Relaxed structures from a DFT study of the coincidence interface of Cu(111) with two sheets of graphene

They can include metastable forms and reference structures, such as a clean host or a free molecule. Learned potentials proposed many of the starting structures, and made any amorphous part.

A slab (C52Cu46), relaxed in r2SCAN+rVV10 with the first 26 atoms held:
98
Lattice="7.5521 4.3602 0 -7.5521 4.3602 0 0 0 23.8158" pbc="T T F"
C 0 0 17.839
C -0.968 1.006 17.839
C 1.743 1.677 17.839
C 3.098 2.012 17.839
C -0.581 2.348 17.839
C 0.775 2.683 17.839
C -2.905 3.019 17.839
C -1.549 3.354 17.839
C 3.486 3.354 17.839
C -5.228 3.689 17.839
C 4.841 3.689 17.839
C -3.873 4.025 17.839
C 1.162 4.025 17.839
C 2.517 4.36 17.839
C -6.197 4.696 17.839
C -1.162 4.696 17.839
C 0.194 5.031 17.839
C 5.228 5.031 17.839
C -3.486 5.366 17.839
C -2.13 5.702 17.839
C 2.905 5.702 17.839
C 4.26 6.037 17.839
C 0.581 6.373 17.839
C 1.936 6.708 17.839
C -1.743 7.043 17.839
C -0.387 7.379 17.839
Cu -2.408 2.19 5.407
Cu 0.111 2.197 5.41
Cu 2.634 2.186 5.398
Cu -6.186 4.367 5.408
Cu -3.67 4.36 5.408
Cu -1.15 4.371 5.423
Cu 1.369 4.368 5.417
Cu 3.891 4.363 5.397
Cu 6.408 4.374 5.408
Cu -2.402 6.544 5.415
Cu 0.106 6.547 5.424
Cu 2.62 6.542 5.41
Cu -1.144 1.478 7.438
Cu 1.373 1.467 7.43
Cu -4.937 3.629 7.439
Cu -2.411 3.641 7.445
Cu 2.637 3.636 7.429
Cu 5.157 3.642 7.432
Cu -3.661 5.81 7.432
Cu 3.884 5.815 7.429
Cu 0.109 8.004 7.446
Cu 0.108 3.654 7.454
Cu -1.148 5.82 7.47
Cu 1.357 5.817 7.455
Cu 0.111 0.73 9.467
Cu -3.661 2.915 9.467
Cu 1.362 2.927 9.463
Cu 3.901 2.907 9.453
Cu -1.143 2.955 9.513
Cu -4.924 5.086 9.456
Cu -2.381 5.082 9.513
Cu 2.616 5.098 9.464
Cu 5.154 5.099 9.454
Cu -1.125 7.258 9.515
Cu 1.336 7.251 9.516
Cu 0.088 5.108 9.57
Cu -2.398 2.189 11.468
Cu 0.131 2.18 11.462
Cu 2.635 2.174 11.479
Cu 1.431 4.338 11.462
Cu -6.183 4.364 11.473
Cu -3.681 4.359 11.464
Cu 3.906 4.373 11.48
Cu 6.403 4.384 11.465
Cu 2.646 6.541 11.467
Cu -2.439 6.563 11.457
C -1.545 3.283 14.53
C -0.19 3.618 14.524
C -3.868 3.954 14.549
C 6.202 3.954 14.546
C -2.513 4.289 14.523
C 0.198 4.959 14.496
C 1.554 5.294 14.519
C -2.125 5.631 14.511
C -0.769 5.966 14.491
C 1.942 6.636 14.524
C -0.382 7.307 14.514
C 0.973 7.643 14.523
C -0.964 0.935 14.566
C 0.391 1.27 14.571
C -1.933 1.941 14.559
C 3.103 1.941 14.579
C -4.256 2.612 14.552
C 0.778 2.611 14.565
C 2.134 2.947 14.578
C 4.845 3.618 14.566
C 2.522 4.288 14.565
C -6.192 4.624 14.56
C 3.877 4.624 14.575
C -4.837 4.96 14.567
C 4.264 5.965 14.567
C -3.094 6.637 14.554

A slab (C52Cu46), relaxed in r2SCAN+rVV10 with the first 26 atoms held:
98
Lattice="7.5521 4.3602 0 -7.5521 4.3602 0 0 0 23.8158" pbc="T T F"
C 0 0 17.839
C -0.968 1.006 17.839
C 1.743 1.677 17.839
C 3.098 2.012 17.839
C -0.581 2.348 17.839
C 0.775 2.683 17.839
C -2.905 3.019 17.839
C -1.549 3.354 17.839
C 3.486 3.354 17.839
C -5.228 3.689 17.839
C 4.841 3.689 17.839
C -3.873 4.025 17.839
C 1.162 4.025 17.839
C 2.517 4.36 17.839
C -6.197 4.696 17.839
C -1.162 4.696 17.839
C 0.194 5.031 17.839
C 5.228 5.031 17.839
C -3.486 5.366 17.839
C -2.13 5.702 17.839
C 2.905 5.702 17.839
C 4.26 6.037 17.839
C 0.581 6.373 17.839
C 1.936 6.708 17.839
C -1.743 7.043 17.839
C -0.387 7.379 17.839
Cu -0.87 1.681 5.386
Cu 1.648 1.68 5.378
Cu -4.638 3.86 5.383
Cu -2.132 3.865 5.386
Cu 0.384 3.861 5.378
Cu 2.902 3.866 5.377
Cu 5.424 3.874 5.382
Cu -0.873 6.047 5.377
Cu 1.647 6.04 5.377
Cu 4.171 6.048 5.385
Cu -3.386 6.05 5.377
Cu 0.395 8.222 5.377
Cu 0.389 0.951 7.412
Cu -3.379 3.134 7.432
Cu -0.879 3.131 7.413
Cu 1.644 3.133 7.406
Cu 4.165 3.147 7.403
Cu -4.638 5.312 7.408
Cu -2.134 5.32 7.411
Cu 0.384 5.315 7.405
Cu 2.915 5.322 7.407
Cu 5.425 5.326 7.431
Cu -0.87 7.507 7.408
Cu 1.657 7.492 7.403
Cu 0.375 2.405 9.443
Cu 2.915 2.406 9.431
Cu -5.895 4.586 9.441
Cu -0.88 4.579 9.442
Cu 1.659 4.595 9.429
Cu -2.125 6.779 9.44
Cu 0.391 6.777 9.43
Cu -2.147 2.398 9.541
Cu -3.379 4.556 9.491
Cu 4.189 4.608 9.477
Cu 6.657 4.612 9.491
Cu 2.935 6.78 9.479
Cu 0.411 0.965 11.449
Cu 4.171 3.122 11.438
Cu -0.809 3.172 11.448
Cu -2.108 5.33 11.448
Cu 2.881 5.297 11.425
Cu 1.637 7.5 11.438
Cu 1.67 3.131 11.46
Cu -4.638 5.314 11.452
Cu 0.399 5.329 11.46
Cu -0.862 7.501 11.451
C -0.944 0.924 14.48
C 0.411 1.26 14.512
C -1.912 1.93 14.459
C 3.122 1.931 14.534
C -4.235 2.602 14.492
C 0.799 2.602 14.535
C 2.154 2.938 14.547
C -1.524 3.272 14.475
C -0.169 3.608 14.521
C 4.864 3.607 14.496
C -3.848 3.943 14.494
C 6.221 3.943 14.49
C -2.494 4.279 14.486
C 2.541 4.279 14.54
C -6.173 4.614 14.529
C 3.896 4.615 14.495
C -4.817 4.95 14.52
C 0.218 4.95 14.545
C 1.573 5.285 14.549
C -2.106 5.62 14.513
C -0.75 5.956 14.532
C 4.284 5.956 14.469
C -3.075 6.627 14.521
C 1.961 6.627 14.531
C -0.363 7.297 14.526
C 0.993 7.633 14.534

A slab (C52Cu47), relaxed in r2SCAN+rVV10 with the first 26 atoms held:
99
Lattice="7.5521 4.3602 0 -7.5521 4.3602 0 0 0 23.8158" pbc="T T F"
C 0.368 1.326 17.839
C 1.724 1.661 17.839
C -1.955 1.997 17.839
C -0.6 2.332 17.839
C -4.279 2.667 17.839
C -2.924 3.003 17.839
C 2.111 3.003 17.839
C 3.467 3.338 17.839
C -5.247 3.674 17.839
C -0.213 3.674 17.839
C 1.143 4.009 17.839
C 6.178 4.009 17.839
C -2.536 4.344 17.839
C -1.181 4.68 17.839
C 3.854 4.68 17.839
C -4.86 5.015 17.839
C 5.21 5.015 17.839
C -3.504 5.351 17.839
C 1.53 5.351 17.839
C 2.886 5.686 17.839
C -0.793 6.021 17.839
C 0.562 6.357 17.839
C -3.117 6.692 17.839
C -1.762 7.028 17.839
C 0.949 7.698 17.839
C -0.019 8.705 17.839
Cu 0.151 0.634 5.249
Cu -3.626 2.821 5.249
Cu -1.105 2.814 5.242
Cu 1.411 2.817 5.249
Cu 3.922 2.818 5.249
Cu -2.37 4.995 5.249
Cu 0.149 4.997 5.241
Cu 2.666 5.003 5.242
Cu 5.184 4.998 5.242
Cu -1.115 7.175 5.242
Cu 1.406 7.181 5.249
Cu -4.886 4.998 5.256
Cu -2.363 2.091 7.275
Cu 0.157 2.085 7.28
Cu 2.666 2.089 7.291
Cu -6.143 4.271 7.291
Cu -3.629 4.272 7.292
Cu -1.108 4.266 7.274
Cu 1.411 4.275 7.274
Cu 3.922 4.276 7.275
Cu 6.44 4.266 7.274
Cu -2.377 6.446 7.281
Cu 0.143 6.451 7.274
Cu 2.666 6.461 7.28
Cu -1.105 1.362 9.309
Cu -2.376 3.549 9.321
Cu 0.152 3.54 9.309
Cu 2.666 3.535 9.32
Cu 5.179 3.539 9.311
Cu -1.116 5.721 9.31
Cu 1.409 5.728 9.309
Cu 3.924 5.73 9.311
Cu 0.156 7.907 9.319
Cu 1.43 1.35 9.36
Cu -4.886 3.569 9.361
Cu -3.65 5.711 9.363
Cu 0.134 0.632 11.322
Cu -3.617 2.807 11.326
Cu -1.108 2.814 11.338
Cu 1.399 2.828 11.323
Cu 3.928 2.831 11.326
Cu -2.354 4.997 11.327
Cu 0.149 4.995 11.344
Cu 2.666 5 11.339
Cu 5.183 4.996 11.344
Cu -1.112 7.173 11.338
Cu 1.401 7.164 11.323
C -1.045 0.721 14.524
C 1.667 1.391 14.485
C -0.657 2.062 14.522
C 0.699 2.398 14.509
C -2.981 2.732 14.504
C -1.625 3.068 14.515
C 3.41 3.067 14.503
C -5.305 3.403 14.483
C 4.765 3.403 14.517
C -3.949 3.738 14.477
C 1.086 3.739 14.519
C 2.441 4.074 14.517
C -6.273 4.41 14.487
C -1.238 4.409 14.515
C 0.118 4.745 14.522
C 5.152 4.745 14.525
C -3.562 5.08 14.476
C -2.206 5.415 14.5
C 2.828 5.415 14.517
C 4.184 5.751 14.517
C -4.53 6.086 14.48
C 0.504 6.087 14.521
C 1.859 6.422 14.509
C -1.819 6.757 14.517
C -0.464 7.093 14.521
C -0.077 8.435 14.515

A slab (C52Cu47), relaxed in r2SCAN+rVV10 with the first 26 atoms held:
99
Lattice="7.5521 4.3602 0 -7.5521 4.3602 0 0 0 23.8158" pbc="T T F"
C 0.368 1.326 17.839
C 1.724 1.661 17.839
C -1.955 1.997 17.839
C -0.6 2.332 17.839
C -4.279 2.667 17.839
C -2.924 3.003 17.839
C 2.111 3.003 17.839
C 3.467 3.338 17.839
C -5.247 3.674 17.839
C -0.213 3.674 17.839
C 1.143 4.009 17.839
C 6.178 4.009 17.839
C -2.536 4.344 17.839
C -1.181 4.68 17.839
C 3.854 4.68 17.839
C -4.86 5.015 17.839
C 5.21 5.015 17.839
C -3.504 5.351 17.839
C 1.53 5.351 17.839
C 2.886 5.686 17.839
C -0.793 6.021 17.839
C 0.562 6.357 17.839
C -3.117 6.692 17.839
C -1.762 7.028 17.839
C 0.949 7.698 17.839
C -0.019 8.705 17.839
Cu -3.671 2.242 5.265
Cu -1.151 2.242 5.266
Cu 1.37 2.236 5.258
Cu -7.446 4.42 5.258
Cu -4.926 4.416 5.264
Cu -2.411 4.419 5.271
Cu 0.104 4.417 5.265
Cu 2.623 4.419 5.257
Cu 5.141 4.425 5.258
Cu -3.666 6.599 5.264
Cu -1.156 6.6 5.265
Cu 1.36 6.597 5.258
Cu -2.411 1.523 7.296
Cu 0.112 1.513 7.29
Cu -6.189 3.688 7.289
Cu -3.668 3.693 7.306
Cu -1.154 3.694 7.306
Cu 1.367 3.688 7.288
Cu 3.885 3.697 7.288
Cu 6.397 3.698 7.289
Cu -4.92 5.868 7.294
Cu -2.411 5.871 7.305
Cu 0.097 5.868 7.295
Cu 2.618 5.873 7.289
Cu -1.154 0.792 9.325
Cu -4.92 2.969 9.333
Cu 0.098 2.971 9.335
Cu 2.626 2.962 9.321
Cu -6.182 5.144 9.323
Cu 1.358 5.144 9.323
Cu 3.883 5.151 9.324
Cu -2.412 7.318 9.331
Cu 0.102 7.323 9.323
Cu -2.411 2.992 9.378
Cu -3.647 5.133 9.373
Cu -1.176 5.133 9.375
Cu -3.677 2.225 11.34
Cu -1.143 2.228 11.341
Cu 1.366 2.236 11.35
Cu 3.874 2.251 11.333
Cu -4.941 4.414 11.336
Cu 0.119 4.42 11.339
Cu -1.149 6.615 11.335
Cu -7.446 4.419 11.356
Cu 2.62 4.418 11.356
Cu 5.139 4.422 11.35
Cu 1.362 6.597 11.351
C -1.107 0.983 14.524
C 1.604 1.655 14.53
C 2.96 1.99 14.523
C -0.72 2.324 14.509
C 0.636 2.66 14.525
C -3.044 2.995 14.486
C -1.688 3.331 14.486
C 3.347 3.331 14.533
C -5.368 3.667 14.516
C 4.703 3.666 14.53
C -4.012 4.002 14.49
C 1.023 4.001 14.525
C 2.379 4.337 14.531
C 7.413 4.337 14.533
C -6.336 4.673 14.529
C -1.301 4.672 14.491
C 0.055 5.007 14.51
C 5.089 5.008 14.525
C -3.624 5.344 14.497
C -2.268 5.679 14.496
C 2.765 5.679 14.524
C 4.121 6.014 14.51
C 0.442 6.349 14.525
C 1.797 6.685 14.522
C -1.881 7.02 14.521
C -0.526 7.356 14.528

A slab (C52Cu48), relaxed in r2SCAN+rVV10 with the first 26 atoms held:
100
Lattice="7.5521 4.3602 0 -7.5521 4.3602 0 0 0 23.8158" pbc="T T F"
C -0.976 0.972 17.839
C 1.735 1.643 17.839
C 3.09 1.979 17.839
C -0.589 2.314 17.839
C 0.767 2.649 17.839
C -2.913 2.985 17.839
C -1.557 3.32 17.839
C 3.478 3.32 17.839
C -5.236 3.656 17.839
C 4.833 3.656 17.839
C -3.881 3.991 17.839
C 1.154 3.991 17.839
C 2.509 4.326 17.839
C -6.205 4.662 17.839
C -1.17 4.662 17.839
C 0.186 4.997 17.839
C 5.22 4.997 17.839
C -3.494 5.333 17.839
C -2.138 5.668 17.839
C 2.897 5.668 17.839
C 4.252 6.003 17.839
C 0.573 6.339 17.839
C 1.928 6.674 17.839
C -1.751 7.01 17.839
C -0.395 7.345 17.839
C -0.008 8.687 17.839
Cu -0.988 1.323 5.139
Cu 1.53 1.323 5.139
Cu -4.764 3.503 5.139
Cu -2.246 3.503 5.139
Cu 0.271 3.503 5.14
Cu 2.788 3.503 5.139
Cu 5.306 3.503 5.139
Cu -3.505 5.683 5.139
Cu -0.988 5.683 5.14
Cu 1.529 5.683 5.14
Cu 4.047 5.683 5.139
Cu 0.271 7.863 5.14
Cu 0.271 0.597 7.173
Cu -3.506 2.776 7.173
Cu -0.987 2.776 7.174
Cu 1.53 2.776 7.174
Cu 4.047 2.776 7.173
Cu -4.764 4.956 7.174
Cu -2.246 4.956 7.174
Cu 0.271 4.956 7.175
Cu 2.788 4.956 7.173
Cu 5.306 4.956 7.172
Cu -0.988 7.136 7.174
Cu 1.529 7.137 7.174
Cu -2.247 2.05 9.214
Cu 2.789 2.049 9.216
Cu 0.272 2.05 9.216
Cu -6.023 4.23 9.216
Cu -3.506 4.229 9.216
Cu -0.988 4.23 9.217
Cu 1.53 4.23 9.217
Cu 4.047 4.229 9.213
Cu 6.565 4.23 9.214
Cu -2.246 6.409 9.216
Cu 0.271 6.41 9.217
Cu 2.787 6.41 9.215
Cu -0.988 1.325 11.244
Cu 1.53 1.324 11.25
Cu -4.766 3.502 11.248
Cu -2.249 3.503 11.247
Cu 0.27 3.504 11.249
Cu 2.79 3.501 11.247
Cu 5.308 3.503 11.244
Cu -3.504 5.682 11.249
Cu -0.987 5.683 11.25
Cu 1.529 5.682 11.249
Cu 4.046 5.682 11.243
Cu 0.272 7.865 11.248
C 0.373 1.212 14.515
C 1.729 1.547 14.51
C -1.95 1.883 14.524
C -0.595 2.218 14.519
C -4.274 2.554 14.517
C -2.918 2.889 14.52
C 2.116 2.889 14.512
C 3.471 3.225 14.518
C -5.242 3.56 14.511
C -0.207 3.56 14.512
C 1.148 3.895 14.512
C 6.182 3.895 14.521
C -2.531 4.231 14.513
C -1.176 4.566 14.512
C 3.859 4.567 14.524
C -4.855 4.902 14.509
C 5.214 4.901 14.527
C -3.5 5.237 14.51
C 1.535 5.237 14.512
C 2.891 5.573 14.52
C -0.789 5.908 14.51
C 0.567 6.243 14.512
C -3.113 6.579 14.514
C -1.757 6.914 14.517
C 0.954 7.585 14.511
C -0.014 8.59 14.516

A slab (C52Cu48), relaxed in r2SCAN+rVV10 with the first 26 atoms held:
100
Lattice="7.5521 4.3602 0 -7.5521 4.3602 0 0 0 23.8158" pbc="T T F"
C -0.948 0.968 17.839
C 1.763 1.638 17.839
C 3.119 1.974 17.839
C -0.561 2.309 17.839
C 0.795 2.645 17.839
C -2.884 2.98 17.839
C -1.529 3.315 17.839
C 3.506 3.315 17.839
C -5.208 3.651 17.839
C 4.861 3.651 17.839
C -3.853 3.986 17.839
C 1.182 3.986 17.839
C 2.538 4.322 17.839
C -6.176 4.657 17.839
C -1.141 4.657 17.839
C 0.214 4.992 17.839
C 5.249 4.992 17.839
C -3.465 5.328 17.839
C -2.11 5.663 17.839
C 2.925 5.663 17.839
C 4.281 5.999 17.839
C 0.601 6.334 17.839
C 1.957 6.669 17.839
C -1.722 7.005 17.839
C -0.367 7.34 17.839
C 0.02 8.682 17.839
Cu -1.14 1.994 5.126
Cu 1.378 1.994 5.126
Cu -4.916 4.174 5.126
Cu -2.398 4.174 5.125
Cu 0.119 4.174 5.125
Cu 2.636 4.174 5.126
Cu 5.154 4.174 5.126
Cu -3.657 6.354 5.125
Cu -1.14 6.354 5.125
Cu 1.378 6.354 5.126
Cu 3.895 6.354 5.126
Cu 0.119 8.534 5.126
Cu 0.119 1.267 7.16
Cu -3.657 3.447 7.16
Cu -1.14 3.447 7.16
Cu 1.378 3.448 7.161
Cu 3.895 3.448 7.161
Cu -4.916 5.628 7.16
Cu -2.398 5.628 7.16
Cu 0.119 5.628 7.16
Cu 2.637 5.627 7.161
Cu 5.154 5.627 7.16
Cu -1.14 7.808 7.16
Cu 1.378 7.808 7.16
Cu -2.398 2.72 9.205
Cu 0.12 2.72 9.206
Cu 2.636 2.72 9.207
Cu -6.175 4.9 9.207
Cu -3.658 4.9 9.205
Cu -1.139 4.901 9.204
Cu 1.378 4.901 9.207
Cu 3.895 4.901 9.208
Cu 6.413 4.901 9.207
Cu -2.399 7.082 9.206
Cu 0.119 7.082 9.206
Cu 2.636 7.08 9.207
Cu 0.12 1.268 11.247
Cu -3.656 3.445 11.243
Cu -1.138 3.448 11.241
Cu 1.378 3.448 11.246
Cu 3.894 3.447 11.246
Cu -4.916 5.625 11.245
Cu -2.4 5.627 11.24
Cu 0.118 5.63 11.243
Cu 2.637 5.628 11.247
Cu 5.155 5.628 11.246
Cu -1.142 7.809 11.245
Cu 1.377 7.807 11.247
C 0.369 1.295 14.509
C 1.725 1.63 14.512
C -1.955 1.965 14.515
C -0.599 2.301 14.515
C -4.278 2.637 14.514
C -2.923 2.972 14.52
C 2.112 2.972 14.511
C 3.468 3.307 14.512
C -5.247 3.643 14.513
C -0.212 3.642 14.518
C 1.144 3.977 14.513
C 6.179 3.978 14.511
C -2.536 4.313 14.525
C -1.18 4.648 14.525
C 3.855 4.649 14.51
C -4.859 4.985 14.514
C 5.21 4.984 14.512
C -3.503 5.32 14.522
C 1.531 5.319 14.512
C 2.886 5.655 14.51
C -0.792 5.99 14.521
C 0.563 6.325 14.515
C -3.116 6.661 14.519
C -1.76 6.996 14.519
C 0.95 7.667 14.51
C -0.018 8.673 14.51

A slab (C52Cu49), relaxed in r2SCAN+rVV10 with the first 26 atoms held:
101
Lattice="7.5521 4.3602 0 -7.5521 4.3602 0 0 0 23.8158" pbc="T T F"
C 0.038 0.042 17.839
C 0.425 1.384 17.839
C 1.78 1.719 17.839
C -1.899 2.055 17.839
C -0.543 2.39 17.839
C -4.223 2.725 17.839
C -2.867 3.061 17.839
C 2.168 3.061 17.839
C 3.523 3.396 17.839
C -5.191 3.732 17.839
C -0.156 3.732 17.839
C 1.199 4.067 17.839
C 6.234 4.067 17.839
C -2.48 4.402 17.839
C -1.124 4.738 17.839
C 3.91 4.738 17.839
C -4.804 5.073 17.839
C 5.266 5.073 17.839
C -3.448 5.409 17.839
C 1.587 5.409 17.839
C 2.942 5.744 17.839
C -0.737 6.079 17.839
C 0.618 6.415 17.839
C -3.061 6.75 17.839
C -1.705 7.086 17.839
C 1.006 7.757 17.839
Cu 0.576 0.589 4.684
Cu -3.195 2.76 4.656
Cu -0.679 2.766 4.673
Cu 1.834 2.766 4.684
Cu 4.357 2.761 4.673
Cu -4.457 4.947 4.657
Cu -1.932 4.946 4.656
Cu 0.586 4.949 4.684
Cu 3.1 4.938 4.684
Cu 5.615 4.938 4.684
Cu -0.671 7.127 4.684
Cu 1.842 7.126 4.673
Cu -1.938 2.03 6.699
Cu 0.57 2.044 6.724
Cu 3.091 2.039 6.701
Cu -5.717 4.224 6.7
Cu -3.195 4.218 6.677
Cu -0.672 4.224 6.7
Cu 1.84 4.218 6.736
Cu 4.358 4.204 6.723
Cu 6.875 4.218 6.735
Cu -1.928 6.399 6.7
Cu 0.594 6.405 6.723
Cu 3.102 6.391 6.7
Cu -4.455 3.49 8.712
Cu -1.933 3.49 8.711
Cu -3.195 5.673 8.713
Cu -0.663 5.679 8.747
Cu 4.358 5.656 8.747
Cu -0.689 1.316 8.778
Cu 1.829 1.318 8.75
Cu 0.571 3.499 8.779
Cu 3.098 3.477 8.778
Cu 5.618 3.476 8.779
Cu 1.854 5.677 8.778
Cu 0.593 7.86 8.778
Cu -3.195 2.731 10.728
Cu -4.478 4.957 10.737
Cu -1.906 4.961 10.729
Cu 0.571 0.595 10.815
Cu 4.358 2.742 10.825
Cu -0.696 2.776 10.824
Cu 1.827 2.768 10.816
Cu 3.103 4.927 10.814
Cu 5.614 4.929 10.814
Cu 0.595 4.955 10.815
Cu -0.661 7.13 10.815
Cu 1.859 7.135 10.824
Cu -3.173 4.212 12.555
C -0.969 0.963 14.5
C 0.385 1.3 14.493
C -1.936 1.966 14.539
C 3.097 1.975 14.541
C -4.265 2.631 14.544
C 0.775 2.64 14.494
C 2.13 2.978 14.502
C -1.542 3.304 14.546
C -0.191 3.646 14.508
C 4.841 3.649 14.513
C 6.196 3.982 14.495
C 2.516 4.319 14.495
C -6.2 4.655 14.505
C 3.871 4.653 14.512
C -4.849 4.996 14.545
C 0.193 4.988 14.494
C 1.547 5.323 14.486
C -2.126 5.669 14.548
C -0.771 5.997 14.508
C 4.259 5.991 14.54
C -3.099 6.671 14.543
C 1.933 6.664 14.504
C -0.386 7.338 14.485
C 0.968 7.673 14.491
C -3.88 3.981 14.557
C -2.511 4.319 14.563

A slab (C52Cu49), relaxed in r2SCAN+rVV10 with the first 26 atoms held:
101
Lattice="7.5521 4.3602 0 -7.5521 4.3602 0 0 0 23.8158" pbc="T T F"
C 0.038 0.042 17.839
C 0.425 1.384 17.839
C 1.78 1.719 17.839
C -1.899 2.055 17.839
C -0.543 2.39 17.839
C -4.223 2.725 17.839
C -2.867 3.061 17.839
C 2.168 3.061 17.839
C 3.523 3.396 17.839
C -5.191 3.732 17.839
C -0.156 3.732 17.839
C 1.199 4.067 17.839
C 6.234 4.067 17.839
C -2.48 4.402 17.839
C -1.124 4.738 17.839
C 3.91 4.738 17.839
C -4.804 5.073 17.839
C 5.266 5.073 17.839
C -3.448 5.409 17.839
C 1.587 5.409 17.839
C 2.942 5.744 17.839
C -0.737 6.079 17.839
C 0.618 6.415 17.839
C -3.061 6.75 17.839
C -1.705 7.086 17.839
C 1.006 7.757 17.839
Cu 3.208 3.143 4.64
Cu -5.603 5.322 4.639
Cu -3.084 5.322 4.64
Cu -0.566 0.965 4.659
Cu -4.344 3.136 4.651
Cu -1.83 3.143 4.66
Cu 0.685 3.146 4.651
Cu -0.57 5.325 4.661
Cu 1.948 5.319 4.659
Cu 4.468 5.32 4.66
Cu -1.821 7.506 4.652
Cu 0.694 7.503 4.659
Cu -3.088 2.409 6.698
Cu -0.574 2.421 6.696
Cu 1.943 2.419 6.668
Cu -6.859 4.597 6.689
Cu -4.344 4.589 6.668
Cu -1.83 4.598 6.692
Cu 0.683 4.597 6.697
Cu 3.208 4.592 6.691
Cu 5.732 4.598 6.697
Cu -3.079 6.78 6.669
Cu -0.563 6.781 6.698
Cu 1.951 6.768 6.696
Cu -1.828 1.689 8.747
Cu 0.684 1.695 8.724
Cu -5.601 3.859 8.723
Cu -3.089 3.862 8.728
Cu 1.941 3.87 8.727
Cu 4.474 3.871 8.727
Cu -4.344 6.049 8.676
Cu 0.69 6.048 8.747
Cu -1.823 6.055 8.729
Cu -0.572 3.871 8.756
Cu 3.207 6.045 8.756
Cu -0.564 8.232 8.755
Cu 3.209 3.166 10.721
Cu -5.628 5.305 10.711
Cu -3.069 5.312 10.725
Cu -0.577 0.96 10.79
Cu -1.823 3.138 10.791
Cu 0.699 3.135 10.805
Cu -4.346 3.151 10.804
Cu -0.563 5.319 10.791
Cu 1.946 5.328 10.791
Cu 4.467 5.329 10.791
Cu -1.835 7.498 10.802
Cu 0.684 7.496 10.79
Cu -4.375 6.047 12.552
C -0.834 1.354 14.485
C 0.519 1.691 14.52
C -3.156 2.023 14.476
C -1.801 2.36 14.484
C 4.6 2.699 14.543
C -4.124 3.027 14.496
C 0.907 3.033 14.523
C 2.259 3.376 14.535
C -1.413 3.7 14.503
C -0.059 4.038 14.5
C 4.98 4.039 14.502
C -3.732 4.364 14.538
C 6.334 4.373 14.484
C -2.378 4.705 14.539
C 2.652 4.712 14.496
C -6.071 5.04 14.529
C 4.009 5.043 14.485
C -4.709 5.372 14.549
C 0.33 5.379 14.485
C 1.684 5.716 14.474
C -1.99 6.048 14.539
C -0.638 6.384 14.496
C 2.071 7.056 14.48
C -0.253 7.726 14.483
C 1.101 8.061 14.493
C 3.235 2.367 14.553

A slab (C52Cu50), relaxed in r2SCAN+rVV10 with the first 26 atoms held:
102
Lattice="7.5521 4.3602 0 -7.5521 4.3602 0 0 0 23.8158" pbc="T T F"
C 0 0 17.839
C 0.387 1.342 17.839
C 1.743 1.677 17.839
C -1.936 2.012 17.839
C -0.581 2.348 17.839
C -4.26 2.683 17.839
C -2.905 3.019 17.839
C 2.13 3.019 17.839
C 3.486 3.354 17.839
C -5.228 3.689 17.839
C -0.194 3.689 17.839
C 1.162 4.025 17.839
C 6.197 4.025 17.839
C -2.517 4.36 17.839
C -1.162 4.696 17.839
C 3.873 4.696 17.839
C -4.841 5.031 17.839
C 5.228 5.031 17.839
C -3.486 5.366 17.839
C 1.549 5.366 17.839
C 2.905 5.702 17.839
C -0.775 6.037 17.839
C 0.581 6.373 17.839
C -3.098 6.708 17.839
C -1.743 7.043 17.839
C 0.968 7.714 17.839
Cu -1.647 1.944 4.479
Cu 0.87 1.942 4.508
Cu -5.432 4.123 4.485
Cu -2.904 4.123 4.485
Cu -0.383 4.124 4.505
Cu 2.128 4.115 4.487
Cu 4.642 4.116 4.481
Cu -4.165 6.292 4.505
Cu -1.649 6.297 4.511
Cu 0.862 6.304 4.488
Cu 3.382 6.302 4.46
Cu -0.398 8.484 4.491
Cu -0.395 1.222 6.529
Cu -4.169 3.398 6.498
Cu -1.64 3.401 6.523
Cu 0.879 3.396 6.549
Cu 3.386 3.382 6.527
Cu -2.904 5.565 6.55
Cu 2.123 5.572 6.501
Cu 4.642 5.575 6.497
Cu -1.657 7.753 6.532
Cu 0.852 7.762 6.523
Cu -5.427 5.57 6.551
Cu -0.388 5.576 6.556
Cu -2.903 2.675 8.527
Cu 3.384 4.839 8.532
Cu 2.117 7.034 8.52
Cu 0.852 0.495 8.588
Cu -0.384 2.675 8.579
Cu 2.136 2.669 8.609
Cu -4.163 4.836 8.591
Cu -1.649 4.838 8.613
Cu 5.899 4.849 8.562
Cu 0.881 4.853 8.595
Cu -2.908 7.021 8.588
Cu -0.403 7.037 8.594
Cu 3.379 6.304 10.502
Cu -1.621 1.95 10.59
Cu 0.875 1.959 10.64
Cu -5.444 4.148 10.6
Cu -0.385 4.124 10.644
Cu 4.652 4.103 10.608
Cu -4.163 6.298 10.644
Cu -1.659 6.288 10.645
Cu 0.843 6.308 10.614
Cu -2.918 4.098 10.676
Cu 2.14 4.136 10.67
Cu -0.4 8.488 10.668
Cu 4.563 5.671 12.442
Cu 2.248 7.003 12.445
C 0.028 0.069 14.501
C -0.933 1.076 14.509
C 1.769 1.747 14.504
C 3.124 2.079 14.502
C -0.551 2.417 14.527
C 0.801 2.751 14.517
C -1.519 3.424 14.539
C 3.51 3.417 14.524
C 4.865 3.749 14.503
C -5.199 3.765 14.5
C -3.84 4.099 14.53
C 1.185 4.092 14.534
C 2.539 4.42 14.55
C -6.172 4.769 14.499
C -1.136 4.764 14.517
C 0.216 5.097 14.523
C 5.261 5.093 14.497
C -3.457 5.437 14.506
C -2.103 5.769 14.5
C 4.289 6.108 14.532
C 0.594 6.439 14.514
C 1.956 6.774 14.521
C -1.718 7.109 14.492
C -0.366 7.449 14.497
C -2.872 3.097 14.553
C 2.926 5.76 14.551
